Relaxed surfaces of Fe2TiAl (Fm-3m)

Miller indices refer to the conventional cell with roughly a = 5.8 Å. A slab's termination, or an adsorbate's site, needn't be the most stable one. Unless it was free, the lattice is the bulk crystal's, which may come from another functional.

A (110) slab (4 Al, 8 Fe and 4 Ti atoms, net moment 7.4 μB), relaxed in RPBE:
16
Lattice="4.1535 0 0 0 5.8729 0 0 0 20.9302" pbc="T T F"
Al 2.077 0 7.239
Fe 0 1.405 7.407
Ti 2.077 2.936 7.355
Fe 0 4.467 7.407
Fe 2.077 1.483 9.375
Fe 2.077 4.39 9.375
Ti 0 0 9.467
Al 0 2.936 9.46
Al 2.077 0 11.471
Ti 2.077 2.936 11.463
Fe 0 1.454 11.555
Fe 0 4.419 11.555
Fe 2.077 1.531 13.523
Fe 2.077 4.342 13.523
Ti 0 0 13.575
Al 0 2.936 13.691

A (110) slab with CH3 added as an adsorbate (8 Al, 1 C, 16 Fe, 3 H and 8 Ti atoms, net moment 15.4 μB), relaxed in RPBE with the first 16 atoms held:
36
Lattice="4.1535 5.8729 0 -4.1535 5.8729 0 0 0 20.9302" pbc="T T F"
Al -2.077 5.873 5.989
Al 2.077 5.873 5.989
Ti -2.077 2.936 6.105
Ti 2.077 2.936 6.105
Fe 0 1.405 6.157
Fe 0 4.467 6.157
Fe 0 7.278 6.157
Fe 0 10.34 6.157
Fe -2.077 4.39 8.125
Fe 2.077 4.39 8.125
Fe -2.077 7.356 8.125
Fe 2.077 7.356 8.125
Ti 0 0 8.217
Al 0 2.936 8.21
Ti 0 5.873 8.217
Al 0 8.809 8.21
Ti -2.077 2.936 10.232
Ti 2.077 2.937 10.218
Al -2.077 5.875 10.226
Al 2.077 5.87 10.227
Fe -0.002 1.447 10.295
Fe 0.001 4.424 10.294
Fe 0.002 7.32 10.295
Fe -0.001 10.297 10.294
Fe -2.077 4.376 12.298
Fe 2.077 4.374 12.308
Ti -4.129 5.885 12.329
Ti -0.024 5.885 12.329
Fe -2.077 7.408 12.294
Al -0.002 2.944 12.366
Fe 2.077 7.351 12.353
Al 0.002 8.817 12.366
C 2.077 5.816 13.984
H 2.077 4.711 14.234
H 1.208 6.208 14.552
H 2.946 6.208 14.552

A (110) slab with CH3 added as an adsorbate (8 Al, 1 C, 16 Fe, 3 H and 8 Ti atoms, net moment 15.4 μB), relaxed in RPBE with the first 16 atoms held:
36
Lattice="4.1535 5.8729 0 -4.1535 5.8729 0 0 0 20.9302" pbc="T T F"
Al -2.077 5.873 5.989
Al 2.077 5.873 5.989
Ti -2.077 2.936 6.105
Ti 2.077 2.936 6.105
Fe 0 1.405 6.157
Fe 0 4.467 6.157
Fe 0 7.278 6.157
Fe 0 10.34 6.157
Fe -2.077 4.39 8.125
Fe 2.077 4.39 8.125
Fe -2.077 7.356 8.125
Fe 2.077 7.356 8.125
Ti 0 0 8.217
Al 0 2.936 8.21
Ti 0 5.873 8.217
Al 0 8.809 8.21
Ti 2.078 2.946 10.225
Al -2.072 5.873 10.22
Al 2.075 5.873 10.228
Ti 2.078 8.8 10.226
Fe 0.001 1.449 10.297
Fe 0.001 4.42 10.292
Fe 0.001 7.326 10.293
Fe 0.001 10.296 10.297
Fe -2.089 4.324 12.277
Ti -4.068 5.873 12.307
Ti -0.067 5.873 12.329
Fe -2.089 7.423 12.277
Al -0.012 2.933 12.38
Fe 2.07 4.411 12.351
Fe 2.07 7.333 12.352
Al -0.012 8.813 12.381
C 1.655 5.873 13.985
H 2.2 4.991 14.407
H 2.203 6.749 14.415
H 0.676 5.872 14.516
